Relaxed point defects in NbAg3S4 (P-43m)

Each is one defect in a periodic cell, named by the atoms that it adds and removes. Nearby atoms may have rearranged, and its site needn't be the most stable one. Unless it was free, the lattice is the bulk crystal's, which may come from another functional.

One S vacancy (Ag18Nb6S23, charge -2), loosely relaxed in r2SCAN+rVV10:
47
Lattice="-5.9876 -5.9876 5.9876 -5.9876 5.9876 5.9876 -5.9876 0 -11.9753" pbc="T T T"
S -7.238 1.448 -7.591
S -10.537 -1.539 -7.281
S -10.535 4.55 -7.181
Ag -8.94 0.147 -6.222
Nb -5.969 0.155 -6.07
Nb -11.927 -0.185 -5.975
Ag -3.032 -0.016 -5.88
Nb -12.026 5.829 -5.917
Ag -11.284 -3.377 -5.564
S -7.321 -1.275 -4.806
S -10.639 1.262 -4.675
S -13.189 -1.623 -4.612
S -4.689 1.505 -4.635
Ag -11.485 -5.3 -3.381
Ag -12.108 0.003 -2.993
Ag -6.057 0.055 -3.044
S -10.604 4.95 -1.62
S -4.7 -1.375 -1.445
S -13.414 1.501 -1.384
S -10.77 -1.32 -1.274
S -7.423 1.322 -1.329
Ag -11.801 3.153 -0.249
Ag -5.872 -3.052 0.047
Ag -2.999 -0.156 -0.047
Nb -6.035 -0.059 -0.023
Nb -12.097 0.14 -0.006
Ag -12.316 -2.876 0.125
Ag -9.06 -0.023 0.089
Ag -6.045 2.937 0.076
Ag -15.293 0.709 0.206
S -7.366 -1.442 1.331
S -13.597 -1.076 1.34
S -4.643 1.243 1.342
S -10.69 1.462 1.347
S -7.355 4.631 1.435
Ag -5.896 -0.216 2.996
Ag -12.025 -0.005 2.996
S -10.687 -1.437 4.619
S -7.371 1.083 4.615
S -13.323 1.334 4.715
S -7.265 -4.686 4.755
Ag -6.117 2.863 5.896
Nb -11.964 -0.052 6.031
Ag -8.937 -0.311 6.082
S -10.517 1.246 7.356
S -7.422 4.466 7.377
Ag -11.832 -0.079 9.065

One S vacancy (Ag18Nb6S23, charge -1, atomic moments summing to 0.8 μB), loosely relaxed in r2SCAN+rVV10:
47
Lattice="-5.9876 -5.9876 5.9876 -5.9876 5.9876 5.9876 -5.9876 0 -11.9753" pbc="T T T"
S -7.296 1.472 -7.54
S -10.567 -1.598 -7.265
S -10.53 4.533 -7.224
Ag -8.96 0.073 -6.231
Nb -5.972 0.146 -6.128
Nb -11.935 -0.214 -5.969
Ag -11.338 -3.409 -5.431
S -7.3 -1.276 -4.827
S -10.635 1.22 -4.666
S -4.682 1.495 -4.695
S -13.204 -1.626 -4.599
S -13.308 4.532 -4.508
Ag -11.545 -5.327 -3.351
Ag -6 0.038 -3.069
Ag -12.158 0.019 -2.988
S -10.581 4.904 -1.591
S -4.654 -1.347 -1.411
S -7.404 1.32 -1.367
S -13.467 1.475 -1.359
S -10.789 -1.296 -1.294
Ag -11.856 3.132 -0.275
Ag -8.986 -5.939 0.032
Ag -5.863 -3.029 0.041
Nb -6.029 -0.041 -0.03
Nb -12.111 0.137 0
Ag -6.052 2.951 0.031
Ag -12.265 -2.865 0.101
Ag -2.996 -0.124 0.085
Ag -9.061 -0.001 0.053
Ag -15.312 0.668 0.319
S -7.376 -1.427 1.308
S -10.698 1.477 1.319
S -13.569 -1.098 1.36
S -4.684 1.278 1.366
S -7.357 4.65 1.386
Ag -5.902 -0.248 3.004
Ag -11.976 0.004 2.986
S -10.674 -1.429 4.61
S -7.346 1.079 4.634
S -7.274 -4.686 4.744
S -13.281 1.371 4.672
Ag -6.106 2.858 5.946
Nb -11.958 -0.032 6.004
Nb -6.032 5.825 5.996
Ag -8.941 -0.296 6.075
S -10.52 1.255 7.344
Ag -11.85 -0.08 9.029

One S vacancy (Ag18Nb6S23, charge +1, atomic moments summing to 0.7 μB), relaxed in r2SCAN+rVV10:
47
Lattice="-5.9876 -5.9876 5.9876 -5.9876 5.9876 5.9876 -5.9876 0 -11.9753" pbc="T T T"
Ag -6.23 -0.239 -8.883
S -10.589 -1.375 -7.316
S -7.33 1.375 -7.337
Nb -11.947 0.002 -5.961
Ag -8.956 0.006 -5.957
Nb -5.959 0.036 -5.951
Ag -11.957 2.952 -5.966
S -13.312 -1.373 -4.613
S -7.313 -1.322 -4.592
S -10.588 1.357 -4.597
S -4.6 1.399 -4.606
Ag -11.953 -0.007 -2.973
Ag -5.964 0.045 -2.969
S -4.638 -1.352 -1.351
S -10.578 -1.32 -1.327
S -13.321 1.379 -1.348
S -7.348 1.371 -1.337
S -10.604 4.661 -1.349
Ag -14.873 -0.224 -0.244
Ag -8.968 -5.938 0.008
Ag -11.942 -2.966 0.005
Ag -5.987 -2.989 0.014
Nb -11.943 0.035 0.025
Nb -5.997 0.007 0.021
Ag -3.041 0.018 0.001
Ag -11.96 3.024 0.029
Ag -5.973 3.001 0
Ag -8.966 0.035 0.052
S -7.348 4.637 1.34
S -7.345 -1.358 1.384
S -13.33 -1.334 1.36
S -10.602 1.396 1.389
S -4.631 1.367 1.384
Ag -11.959 0.015 2.996
Ag -5.967 -0.026 3.014
S -7.376 -4.676 4.584
S -10.603 -1.358 4.615
S -7.321 1.346 4.644
S -13.318 1.373 4.622
S -4.666 4.608 4.603
Ag -6.207 -2.933 5.766
Nb -6.078 5.906 5.894
Nb -11.962 0.004 5.97
Ag -8.963 -0.018 5.982
S -10.592 1.358 7.333
S -7.375 4.611 7.303
Ag -11.958 -0.007 8.926

One Ag vacancy (Ag17Nb6S24, charge -1), relaxed in r2SCAN+rVV10:
47
Lattice="-5.9876 -5.9876 5.9876 -5.9876 5.9876 5.9876 -5.9876 0 -11.9753" pbc="T T T"
Ag -5.975 0.058 -9.01
S -10.621 -1.363 -7.326
S -7.339 1.374 -7.334
Nb -11.979 0.007 -5.979
Ag -8.98 0.013 -5.985
Nb -5.983 0.003 -5.999
Ag -11.958 -3.011 -5.931
S -10.555 -4.692 -4.698
S -7.336 -1.369 -4.652
S -13.327 -1.338 -4.608
S -4.62 1.348 -4.628
S -10.624 1.379 -4.644
Ag -5.989 -0.021 -3.003
Ag -11.994 0.06 -2.97
S -10.611 -1.356 -1.365
S -4.627 -1.364 -1.36
S -7.339 1.349 -1.367
S -10.624 4.647 -1.386
S -16.536 -1.284 -1.301
S -13.396 1.293 -1.291
Ag -11.982 2.971 -0.062
Ag -5.987 -3.005 -0.004
Nb -17.94 0.005 -0.008
Nb -11.999 0.001 0.003
Ag -8.979 0 -0.003
Nb -5.987 -0.008 -0.002
Ag -2.993 0.007 -0.007
Ag -5.987 2.987 -0.001
Ag -8.98 5.982 -0.018
Ag -11.995 -2.967 0.051
S -13.397 -1.293 1.299
S -7.345 -1.365 1.356
S -1.365 -1.355 1.356
S -4.633 1.349 1.362
S -10.606 1.361 1.364
S -7.351 4.625 1.352
Ag -11.989 -0.057 2.97
Ag -5.984 -0.02 2.999
S -7.354 -4.617 4.617
S -10.608 -1.364 4.635
S -13.321 1.341 4.614
S -7.352 1.351 4.622
Ag -5.963 3.024 5.925
Nb -11.974 -0.008 5.987
Ag -8.98 0 6
S -10.626 1.345 7.355
Ag -11.956 -0.049 9.002

One Nb vacancy (Ag18Nb5S24, charge -5), loosely relaxed in r2SCAN+rVV10:
47
Lattice="-5.9876 -5.9876 5.9876 -5.9876 5.9876 5.9876 -5.9876 0 -11.9753" pbc="T T T"
Ag -5.981 0.035 -9.879
S -7.253 1.256 -7.407
S -10.669 -1.385 -7.273
Ag -11.954 -3.797 -5.996
Nb -5.988 -0.013 -5.973
Ag -8.998 0.064 -6.016
S -10.673 1.454 -4.682
S -7.35 -1.373 -4.613
S -4.621 1.34 -4.603
S -10.25 -4.268 -4.283
Ag -12.027 0.057 -3.03
Ag -5.923 -0.096 -2.943
S -10.633 -1.374 -1.391
S -10.699 4.7 -1.432
S -13.413 1.266 -1.293
S -7.342 1.343 -1.349
S -4.512 -1.291 -1.237
Ag -11.995 2.983 -0.1
Ag -12.055 -3.011 -0.004
Ag -5.9 -3.009 -0.003
Ag -8.979 -0.06 -0.001
Ag -15.867 0.019 -0.007
Nb -11.992 -0.013 -0.028
Nb -5.968 -0.012 0.025
Ag -2.09 0.058 -0.002
Ag -8.98 5.885 -0.004
Ag -5.967 2.985 0.097
S -13.445 -1.296 1.231
S -10.618 1.343 1.345
S -4.542 1.27 1.285
S -7.323 -1.374 1.389
S -7.262 4.702 1.426
S -1.714 -1.646 1.705
Ag -12.039 -0.094 2.937
Ag -5.924 0.06 3.025
S -7.681 -4.242 4.268
S -10.613 -1.373 4.606
S -13.338 1.343 4.597
S -7.287 1.451 4.676
Nb -11.974 -0.011 5.968
Nb -5.986 0.033 5.986
Ag -8.961 0.054 6.006
Ag -6.003 3.865 5.982
S -7.289 -1.387 7.271
S -10.701 1.254 7.396
Ag -11.976 0.031 9.869
S -10.279 -1.677 10.26

One Nb vacancy (Ag18Nb5S24, charge -4, atomic moments summing to 0.8 μB), loosely relaxed in r2SCAN+rVV10:
47
Lattice="-5.9876 -5.9876 5.9876 -5.9876 5.9876 5.9876 -5.9876 0 -11.9753" pbc="T T T"
Ag -5.982 0.027 -9.853
S -7.277 1.275 -7.416
S -10.666 -1.383 -7.281
Ag -11.958 -3.778 -5.997
Nb -11.973 0.03 -5.987
Nb -5.988 -0.012 -6.009
Ag -8.996 0.053 -6.016
S -10.662 1.438 -4.676
S -7.341 -1.367 -4.638
S -4.633 1.341 -4.63
S -10.263 -4.281 -4.3
Ag -5.93 -0.084 -2.961
Ag -12.02 0.049 -3.023
S -10.632 -1.369 -1.384
S -7.337 1.345 -1.353
S -10.675 4.685 -1.437
S -4.527 -1.296 -1.258
S -13.406 1.273 -1.299
Ag -11.987 2.982 -0.101
Ag -12.057 -3.006 -0.015
Ag -5.902 -3.004 0.007
Ag -15.869 0.014 -0.005
Nb -11.996 -0.012 -0.02
Ag -8.979 -0.048 0
Nb -5.965 -0.011 0.017
Ag -2.09 0.052 -0.002
Ag -8.98 5.902 -0.004
Ag -5.973 2.983 0.097
S -13.433 -1.301 1.252
S -4.548 1.274 1.289
S -7.324 -1.369 1.384
S -10.624 1.343 1.35
S -7.285 4.687 1.432
S -1.705 -1.646 1.684
Ag -12.031 -0.086 2.957
Ag -5.93 0.054 3.02
S -7.675 -4.26 4.283
S -10.618 -1.367 4.633
S -13.326 1.341 4.624
S -7.29 1.444 4.675
Nb -11.972 -0.01 6.004
Ag -8.961 0.054 6.008
Ag -6.004 3.837 5.975
S -7.294 -1.381 7.28
S -10.678 1.278 7.407
Ag -11.975 0.029 9.841
S -10.287 -1.666 10.274

One interstitial S atom (Ag18Nb6S25, charge -2), loosely relaxed in r2SCAN+rVV10:
49
Lattice="-5.9876 -5.9876 5.9876 -5.9876 5.9876 5.9876 -5.9876 0 -11.9753" pbc="T T T"
Ag -6.084 -0.162 -8.965
S -10.597 -1.375 -7.359
S -7.301 1.393 -7.428
Ag -8.998 0.147 -6.073
Nb -5.992 0.05 -5.992
S -10.65 1.372 -4.682
S -4.555 1.384 -4.676
S -10.916 -4.591 -4.574
S -7.42 -1.082 -4.582
Ag -11.92 -0.086 -3.064
Ag -5.944 0.153 -2.998
S -13.28 1.272 -1.582
S -10.503 -1.368 -1.489
S -4.675 -1.39 -1.412
S -16.522 -1.326 -1.278
S -7.306 1.405 -1.346
S -10.673 4.543 -1.304
Ag -11.795 -2.994 -0.175
Ag -3.009 -0.078 -0.094
Ag -8.936 -0.049 -0.093
Nb -12.021 0.04 0.035
Nb -5.968 0.006 -0.023
Nb -0.068 -0.014 0.003
Ag -5.895 3.007 -0.018
Ag -5.929 -2.986 0.138
Ag -15.029 0.115 0.112
Ag -12.098 3.033 0.091
Ag -8.997 5.809 0.114
S -13.214 -1.602 1.242
S -10.416 1.282 1.286
S -4.549 1.339 1.32
S -7.318 -1.323 1.363
S -7.267 4.54 1.441
S -13.615 1.61 1.626
Ag -5.909 -0.004 2.963
Ag -12.114 0.113 3.058
S -7.393 -4.695 4.529
S -7.332 1.359 4.539
S -10.667 -1.291 4.552
S -13.404 1.385 4.928
Ag -6.128 -2.992 5.891
Ag -8.988 0.016 5.887
Nb -5.995 0.001 5.936
Ag -5.99 2.994 5.919
Nb -11.971 -0.002 6.061
S -7.384 -1.341 7.27
S -7.425 4.543 7.293
S -10.528 1.326 7.397
Ag -11.869 -0.06 9.011

One interstitial S atom (Ag18Nb6S25, charge -1, atomic moments summing to 0.7 μB), relaxed in r2SCAN+rVV10:
49
Lattice="-5.9876 -5.9876 5.9876 -5.9876 5.9876 5.9876 -5.9876 0 -11.9753" pbc="T T T"
Ag -6.025 -0.128 -8.986
S -7.291 1.389 -7.439
Ag -8.996 0.145 -6.08
Nb -5.98 0.042 -6.011
S -10.644 1.371 -4.663
S -4.55 1.37 -4.684
S -10.85 -4.579 -4.621
S -7.411 -1.111 -4.611
Ag -11.981 -0.04 -3.052
Ag -5.94 0.116 -3.009
S -10.555 -1.316 -1.453
S -13.328 1.297 -1.488
S -4.655 -1.378 -1.411
S -7.324 1.383 -1.363
S -16.53 -1.331 -1.286
S -10.659 4.542 -1.319
Ag -11.816 -3.004 -0.154
Ag -3.009 -0.053 -0.07
Ag -8.943 -0.03 -0.052
Nb -12.017 0.016 0.046
Nb -5.975 -0.001 -0.028
Nb -0.062 -0.009 -0.013
Ag -5.94 2.993 -0.023
Ag -5.926 -2.996 0.076
Ag -15.015 0.101 0.105
Ag -12.103 3.028 0.109
Ag -8.978 5.836 0.055
S -13.226 -1.593 1.273
S -7.317 -1.35 1.349
S -10.469 1.289 1.335
S -4.579 1.343 1.32
S -7.284 4.565 1.421
S -13.662 1.557 1.745
Ag -5.937 -0.004 2.96
Ag -12.044 0.051 3.029
S -7.389 -4.689 4.532
S -4.611 -1.356 4.61
S -10.649 -1.32 4.576
S -7.327 1.373 4.554
S -13.356 1.358 4.831
Ag -6.108 -2.983 5.872
Ag -8.978 0.031 5.889
Nb -5.992 0.009 5.944
Ag -5.981 2.998 5.946
Nb -11.955 -0.016 6.053
S -7.381 -1.343 7.272
S -7.402 4.576 7.305
S -10.542 1.331 7.38
Ag -11.873 -0.051 9.002

One interstitial Nb atom (Ag18Nb7S24, charge +5), loosely relaxed in r2SCAN+rVV10:
49
Lattice="-5.9876 -5.9876 5.9876 -5.9876 5.9876 5.9876 -5.9876 0 -11.9753" pbc="T T T"
S -7.226 -1.198 -10.59
Ag -5.906 -0.049 -8.861
S -7.448 1.075 -7.218
Ag -3.127 -0.063 -5.987
Ag -11.948 3.12 -6
Nb -11.864 -5.85 -5.923
Ag -11.92 -2.855 -5.897
Nb -6.117 -0.252 -5.87
Ag -9.101 -0.169 -5.836
S -10.646 1.392 -4.627
S -4.793 1.107 -4.542
S -10.361 -4.442 -4.407
S -7.588 -1.729 -4.386
Ag -11.848 -0.207 -3.108
Nb -8.983 -3.114 -2.997
Ag -6.103 -0.213 -2.893
S -7.607 -4.437 -1.583
S -10.374 -1.731 -1.609
S -13.164 1.107 -1.461
S -7.309 1.392 -1.38
S -4.504 -1.255 -1.277
S -16.572 -1.199 -1.33
S -10.728 4.435 -1.228
Ag -8.859 -0.165 -0.173
Ag -11.953 -3.261 -0.068
Ag -6.035 -2.852 -0.087
Nb -11.844 -0.253 -0.128
Ag -14.832 -0.063 -0.017
Nb -5.901 0.126 0.038
Ag -6.005 3.123 -0.011
Ag -2.907 0.195 0.092
Ag -12.001 2.727 0.065
S -13.224 -1.551 1.219
S -10.51 1.073 1.219
S -7.376 4.785 1.313
S -7.249 -1.246 1.402
S -4.594 1.563 1.354
Ag -12.06 -0.042 2.861
Ag -5.982 0.273 2.988
S -4.727 -1.254 4.575
S -10.733 -1.186 4.586
S -7.378 1.561 4.617
S -7.207 -4.493 4.747
Nb -12.084 0.142 5.912
Nb -6.074 0.125 5.939
Ag -9.063 0.197 5.885
S -10.751 1.492 7.223
S -7.468 -1.252 7.258
Ag -11.98 0.118 8.976

One interstitial Nb atom (Ag18Nb7S24, charge +4, atomic moments summing to 0.9 μB), loosely relaxed in r2SCAN+rVV10:
49
Lattice="-5.9876 -5.9876 5.9876 -5.9876 5.9876 5.9876 -5.9876 0 -11.9753" pbc="T T T"
S -7.222 -1.19 -10.586
Ag -5.883 -0.015 -8.876
S -7.442 1.102 -7.242
Ag -3.123 -0.071 -5.991
Ag -11.952 3.113 -5.984
Nb -11.86 -5.858 -5.935
Ag -11.913 -2.863 -5.895
Nb -6.121 -0.242 -5.889
Ag -9.094 -0.156 -5.837
S -4.792 1.109 -4.552
S -10.649 1.391 -4.623
S -10.345 -4.478 -4.456
S -7.571 -1.706 -4.438
Ag -11.849 -0.21 -3.097
Nb -8.983 -3.1 -2.999
Ag -6.104 -0.212 -2.902
S -10.389 -1.707 -1.555
S -7.618 -4.47 -1.539
S -13.165 1.108 -1.449
S -7.31 1.391 -1.38
S -4.508 -1.26 -1.283
S -16.574 -1.221 -1.341
S -10.725 4.442 -1.248
Ag -8.866 -0.152 -0.166
Ag -11.959 -3.247 -0.066
Ag -6.04 -2.86 -0.093
Nb -11.84 -0.243 -0.108
Ag -14.838 -0.073 -0.014
Nb -5.904 0.119 0.032
Ag -6.003 3.116 -0.024
Ag -2.906 0.187 0.083
Ag -11.996 2.741 0.065
S -13.228 -1.543 1.238
S -10.518 1.103 1.243
S -7.376 4.764 1.322
S -7.253 -1.25 1.396
S -4.593 1.552 1.351
Ag -12.084 -0.006 2.876
Ag -5.982 0.255 2.988
S -4.721 -1.255 4.581
S -10.739 -1.182 4.581
S -7.378 1.549 4.621
S -7.207 -4.498 4.738
Nb -12.089 0.133 5.923
Nb -6.07 0.117 5.944
Ag -9.064 0.187 5.892
S -10.751 1.487 7.228
S -7.464 -1.26 7.261
Ag -11.978 0.113 8.975

S in place of one Ag atom (Ag17Nb6S25, charge +1), loosely relaxed in r2SCAN+rVV10:
48
Lattice="-5.9876 -5.9876 5.9876 -5.9876 5.9876 5.9876 -5.9876 0 -11.9753" pbc="T T T"
S -7.344 -1.327 -10.612
Ag -5.922 0.093 -9.028
S -7.335 1.383 -7.374
Ag -8.99 -0.005 -6.078
Ag -11.943 -2.987 -5.996
Nb -6.006 -0.005 -6.014
S -10.544 -4.651 -4.73
S -7.381 -1.367 -4.699
S -10.594 1.416 -4.727
S -13.299 -1.312 -4.631
S -4.639 1.325 -4.615
Ag -6.072 -0.021 -3.015
Ag -12.015 0.212 -3.048
S -4.681 -1.343 -1.369
S -10.752 -1.225 -1.434
S -13.498 1.397 -1.448
S -7.405 1.37 -1.379
S -10.615 4.669 -1.402
S -16.558 -1.266 -1.317
Ag -11.763 -3.059 -0.17
Ag -12.095 3.023 -0.23
Nb -12.192 0.049 -0.062
Ag -6.004 -2.99 0.011
Ag -9.085 0.031 -0.018
Nb -6.058 0.003 -0.02
Ag -3.034 0.009 -0.008
Ag -6.006 2.997 -0.032
Ag -8.99 5.954 0.025
S -14.377 -0.817 0.802
S -10.778 1.44 1.218
S -7.437 -1.351 1.321
S -4.691 1.345 1.342
S -7.35 4.611 1.379
S -12.838 -1.721 1.739
Ag -6.076 -0.004 2.964
Ag -11.747 0.195 3.082
S -7.369 -4.614 4.632
S -4.673 -1.343 4.576
S -7.38 1.385 4.61
S -10.591 -1.339 4.665
S -13.352 1.342 4.652
Nb -5.995 0.034 5.948
Ag -5.979 3.05 5.908
Nb -5.998 -5.962 5.98
Nb -11.993 -0.004 6.021
Ag -8.981 0.047 6.026
S -10.644 1.363 7.371
Ag -11.969 -0.005 9.005

S in place of one Nb atom (Ag18Nb5S25, charge +1, atomic moments summing to 1.5 μB), loosely relaxed in r2SCAN+rVV10:
48
Lattice="-5.9876 -5.9876 5.9876 -5.9876 5.9876 5.9876 -5.9876 0 -11.9753" pbc="T T T"
S -7.083 -1.116 -10.685
Ag -5.78 0.435 -9.111
S -7.464 1.246 -7.374
Ag -8.993 -0.282 -6.042
Nb -11.981 -0.186 -5.969
Nb -6.021 -0.045 -6.04
Ag -11.758 2.758 -5.776
Ag -11.761 -3.247 -5.523
S -7.267 -1.481 -4.662
S -4.701 1.349 -4.687
S -10.548 1.034 -4.537
S -10.044 -4.27 -4.196
Ag -12.112 -0.249 -3.017
Ag -6.02 -0.002 -3.005
S -13.373 1.285 -1.46
S -10.631 4.706 -1.488
S -10.688 -1.477 -1.369
S -7.434 1.361 -1.399
S -4.589 -1.182 -1.287
S -16.721 -1.149 -1.129
Ag -11.933 2.955 -0.198
Ag -9 -5.926 -0.056
Ag -6.02 -2.917 -0.147
Nb -12.043 -0.059 -0.062
Ag -9.049 -0.071 -0.101
Ag -6.131 3.063 -0.057
Ag -12.142 -3.051 -0.024
Nb -6.081 0.073 0.025
Ag -15.085 0.264 0.128
Ag -3.172 0.237 0.268
S -13.441 -1.353 1.302
S -7.417 -1.378 1.304
S -10.667 1.313 1.255
S -7.302 4.799 1.366
S -4.863 1.483 1.484
Ag -12.045 0 2.914
Ag -6.033 -0.171 3.025
S -10.683 -1.36 4.541
S -13.369 1.401 4.531
S -4.723 -1.613 4.655
S -7.221 1.326 4.693
S -7.095 -4.757 4.908
S -6.7 5.248 5.308
Ag -8.974 -0.057 5.85
Nb -11.969 0.081 5.885
S -10.516 1.48 7.123
S -7.47 -1.512 7.269
Ag -11.776 0.243 8.802

S in place of one Nb atom (Ag18Nb5S25, charge -1), loosely relaxed in r2SCAN+rVV10:
48
Lattice="-5.9876 -5.9876 5.9876 -5.9876 5.9876 5.9876 -5.9876 0 -11.9753" pbc="T T T"
S -7.073 -1.137 -10.658
Ag -5.554 0.411 -9.378
S -7.363 1.24 -7.495
Ag -8.974 -0.19 -6.176
Nb -5.99 -0.035 -6.101
Nb -11.953 -0.229 -5.982
Ag -11.772 2.742 -5.794
Ag -11.554 -3.455 -5.567
S -7.296 -1.402 -4.715
S -4.676 1.367 -4.733
S -10.539 1.021 -4.561
S -9.864 -3.874 -3.873
Ag -12.203 -0.152 -3.019
Ag -6.034 0.033 -3.045
S -10.621 4.641 -1.488
S -10.776 -1.414 -1.365
S -13.504 1.287 -1.407
S -7.455 1.37 -1.401
S -4.616 -1.192 -1.321
S -16.658 -1.134 -1.073
Ag -12.009 2.953 -0.203
Ag -5.992 -2.926 -0.113
Ag -9.107 -0.038 -0.084
Ag -12.191 -3.043 -0.035
Nb -12.145 -0.038 -0.042
Nb -6.096 0.064 -0.002
Ag -6.14 3.055 -0.046
Ag -3.151 0.197 0.243
Ag -15.366 0.438 0.415
S -13.532 -1.367 1.294
S -7.435 -1.374 1.284
S -10.756 1.319 1.293
S -7.295 4.788 1.386
S -4.856 1.456 1.451
Ag -12.12 -0.082 2.922
Ag -6.033 -0.17 3.007
S -4.696 -1.597 4.595
S -10.682 -1.379 4.551
S -13.336 1.389 4.57
S -7.248 1.274 4.708
S -7.083 -4.754 4.9
S -6.694 5.209 5.295
Ag -8.951 -0.154 5.931
Ag -14.979 0.002 5.899
Nb -11.949 0.065 5.912
S -10.486 1.452 7.152
S -7.372 -1.596 7.256
Ag -11.7 0.176 8.84

S in place of one Nb atom (Ag18Nb5S25, charge -3), relaxed in r2SCAN+rVV10:
48
Lattice="-5.9876 -5.9876 5.9876 -5.9876 5.9876 5.9876 -5.9876 0 -11.9753" pbc="T T T"
Ag -6.051 0.444 -9.976
S -7.262 1.119 -7.49
S -10.643 -1.563 -7.306
S -10.433 4.469 -7.186
Ag -8.913 -0.211 -6.112
Nb -5.951 -0.116 -6.011
Nb -11.9 -0.233 -5.861
Ag -11.56 2.69 -5.654
S -13.317 -1.581 -4.601
S -7.274 -1.486 -4.627
S -4.65 1.302 -4.648
S -10.438 0.958 -4.409
S -10.288 -3.87 -4.235
Ag -6.007 -0.042 -2.961
Ag -12.108 -0.243 -2.886
S -10.607 4.578 -1.411
S -10.627 -1.499 -1.257
S -4.536 -1.239 -1.291
S -7.345 1.356 -1.295
S -13.392 1.176 -1.236
Ag -2.929 0.663 -0.288
Ag -11.903 2.869 -0.056
Ag -12.152 -3.12 -0.012
Ag -5.888 -2.965 -0.02
Ag -8.969 -0.086 0.021
Ag -8.973 5.937 -0.031
Nb -11.987 -0.118 0.077
Nb -5.949 0.028 0.069
Ag -6.05 3.02 0.134
Ag -15.737 0.37 0.2
S -13.441 -1.404 1.352
S -7.289 -1.374 1.39
S -10.618 1.238 1.44
S -4.65 1.377 1.471
S -7.319 4.753 1.467
Ag -6.531 -4.873 2.902
Ag -12.057 -0.152 3.043
Ag -5.944 -0.07 3.106
S -7.934 -3.578 4.323
S -10.631 -1.376 4.725
S -13.295 1.374 4.66
S -6.457 4.954 4.727
S -7.196 1.282 4.858
Ag -6.018 -3.615 5.902
Ag -8.92 -0.117 6.108
Nb -11.951 0.037 6.061
S -7.263 4.751 6.68
S -10.546 1.374 7.391

S in place of one Nb atom (Ag18Nb5S25, charge -5), loosely relaxed in r2SCAN+rVV10:
48
Lattice="-5.9876 -5.9876 5.9876 -5.9876 5.9876 5.9876 -5.9876 0 -11.9753" pbc="T T T"
Ag -5.741 0.161 -9.79
S -7.268 -1.57 -9.195
S -7.157 1.392 -7.394
S -10.624 -1.352 -7.293
Ag -8.98 0.188 -6.118
Nb -5.944 0.095 -5.941
Ag -2.953 -0.007 -5.818
S -10.702 1.553 -4.789
S -7.385 -1.271 -4.667
S -10.157 -4.185 -4.52
S -4.608 1.448 -4.516
Ag -12.02 0.152 -3.094
Ag -6.03 0.013 -2.969
S -10.622 -1.289 -1.424
S -4.609 -1.293 -1.368
S -13.404 1.316 -1.334
S -7.382 1.405 -1.329
S -10.587 4.792 -1.31
Ag -2.113 -0.101 -0.356
Ag -15.89 -0.033 -0.125
Nb -11.997 0.059 -0.062
Ag -12.028 3.065 -0.135
Ag -5.914 -3.011 -0.046
Ag -11.983 -2.914 0.036
Ag -8.996 -0.01 0.032
Nb -5.988 -0.011 -0.033
Ag -5.924 2.979 0.094
S -13.448 -1.228 1.196
S -4.479 1.219 1.195
S -7.327 -1.38 1.346
S -10.641 1.413 1.334
S -7.2 4.694 1.447
Ag -12.042 -0.055 2.913
Ag -5.844 -0.003 2.939
S -7.646 -4.26 4.123
S -7.32 1.362 4.492
S -10.62 -1.38 4.556
S -13.353 1.335 4.601
Ag -6.025 3.695 5.585
Ag -6.002 -3.931 5.871
Nb -11.957 -0.018 5.94
Ag -8.951 0.023 5.933
Nb -5.981 0.069 5.904
S -8.093 3.847 6.94
S -7.248 -1.347 7.222
S -10.664 1.265 7.329
Ag -11.914 0.003 9.669
S -10.173 -1.682 10.099

S in place of one Nb atom (Ag18Nb5S25, charge -2, atomic moments summing to 0.7 μB), relaxed in r2SCAN+rVV10:
48
Lattice="-5.9876 -5.9876 5.9876 -5.9876 5.9876 5.9876 -5.9876 0 -11.9753" pbc="T T T"
Ag -5.839 0.332 -9.165
S -7.436 1.266 -7.367
S -10.317 4.524 -6.832
Nb -6.015 -0.067 -6.067
Ag -9.01 -0.212 -6.037
Nb -11.988 -0.229 -5.94
Ag -12.039 2.714 -5.742
S -7.288 -1.465 -4.669
S -4.644 1.289 -4.715
S -10.613 1.081 -4.535
S -10.379 -4.035 -4.307
Ag -12.115 -0.253 -2.971
Ag -5.945 -0.076 -3.016
S -10.675 4.634 -1.52
S -7.315 1.319 -1.369
S -10.644 -1.48 -1.336
S -4.519 -1.288 -1.317
S -13.356 1.239 -1.345
Ag -2.948 0.518 -0.253
Ag -5.9 -3.002 -0.062
Ag -8.96 -0.103 -0.076
Ag -11.914 2.925 -0.118
Ag -12.091 -3.068 0.008
Nb -11.97 -0.073 0.007
Nb -5.955 -0.012 0.022
Ag -6.066 2.984 0.098
Ag -14.97 0.402 0.489
S -1.12 -1.026 0.962
S -7.32 -1.416 1.319
S -10.556 1.311 1.299
S -13.303 -1.368 1.427
S -4.685 1.34 1.445
S -7.412 4.727 1.377
Ag -6.847 -5.047 2.697
Ag -5.964 -0.156 3.049
Ag -11.84 -0.047 2.994
S -7.922 -3.717 4.349
S -13.269 1.359 4.556
S -4.699 -1.599 4.678
S -10.629 -1.429 4.7
S -7.346 1.199 4.722
S -6.1 5.466 5.189
Ag -14.988 -0.012 5.804
Ag -6.061 -3.746 5.932
Nb -11.985 -0.005 5.988
Ag -8.983 -0.163 6.135
S -7.337 -1.635 7.321
S -10.646 1.313 7.387
